Relaxed crystal structures

Rb2NaYCl6 (Fm-3m), relaxed in r2SCAN+rVV10:
{"group": "Fm-3m", "cell": {"a": 10.539}, "sites": [["Rb", "8c", 0.25, 0.25, 0.25], ["Na", "4a", 0, 0, 0], ["Y", "4b", 0.5, 0.5, 0.5], ["Cl", "24e", 0.2527, 0, 0]]}

Rb2NaYF6 (Fm-3m), relaxed in r2SCAN+rVV10:
{"group": "Fm-3m", "cell": {"a": 8.765}, "sites": [["Rb", "8c", 0.25, 0.25, 0.25], ["Na", "4a", 0, 0, 0], ["Y", "4b", 0.5, 0.5, 0.5], ["F", "24e", 0.2542, 0, 0]]}

Rb2NaAlF6 (Fm-3m), relaxed in r2SCAN+rVV10:
{"group": "Fm-3m", "cell": {"a": 8.213}, "sites": [["Rb", "8c", 0.25, 0.25, 0.25], ["Na", "4a", 0, 0, 0], ["Al", "4b", 0.5, 0.5, 0.5], ["F", "24e", 0.2783, 0, 0]]}

Rb2LiAlF6 (Fm-3m), relaxed in r2SCAN+rVV10:
{"group": "Fm-3m", "cell": {"a": 8.014}, "sites": [["Rb", "8c", 0.25, 0.25, 0.25], ["Li", "4a", 0, 0, 0], ["Al", "4b", 0.5, 0.5, 0.5], ["F", "24e", 0.2715, 0, 0]]}

Rb2LiGaF6 (Fm-3m), relaxed in r2SCAN+rVV10:
{"group": "Fm-3m", "cell": {"a": 8.094}, "sites": [["Rb", "8c", 0.25, 0.25, 0.25], ["Li", "4a", 0, 0, 0], ["Ga", "4b", 0.5, 0.5, 0.5], ["F", "24e", 0.264, 0, 0]]}

Rb2LiScF6 (Fm-3m), relaxed in r2SCAN+rVV10:
{"group": "Fm-3m", "cell": {"a": 8.246}, "sites": [["Rb", "8c", 0.25, 0.25, 0.25], ["Li", "4a", 0, 0, 0], ["Sc", "4b", 0.5, 0.5, 0.5], ["F", "24e", 0.2549, 0, 0]]}

Rb2CaBeF6 (Fm-3m), relaxed in r2SCAN+rVV10:
{"group": "Fm-3m", "cell": {"a": 8.107}, "sites": [["Rb", "8c", 0.25, 0.25, 0.25], ["Ca", "4a", 0, 0, 0], ["Be", "4b", 0.5, 0.5, 0.5], ["F", "24e", 0.2777, 0, 0]]}

Rb2LiAlF6 (R-3m), relaxed in r2SCAN+rVV10:
{"group": "R-3m", "cell": {"a": 5.737, "c": 27.747}, "sites": [["Rb", "6c", 0, 0, 0.1276], ["Rb", "6c", 0, 0, 0.2825], ["Li", "6c", 0, 0, 0.4035], ["Al", "3a", 0, 0, 0], ["Al", "3b", 0, 0, 0.5], ["F", "18h", 0.1447, -0.1447, 0.4606], ["F", "18h", 0.1815, -0.1815, 0.6294]]}

Rb2LiAlF6 (P63mc), relaxed in r2SCAN+rVV10:
{"group": "P6_3mc", "cell": {"a": 5.728, "c": 9.31}, "sites": [["Rb", "2a", 0, 0, 0.49], ["Rb", "2b", "1/3", "2/3", 0.2595], ["Li", "2b", "1/3", "2/3", 0.9127], ["Al", "2b", "1/3", "2/3", 0.6305], ["F", "6c", 0.1885, -0.1885, 0.7487], ["F", "6c", 0.4851, -0.4851, 0.5194]]}
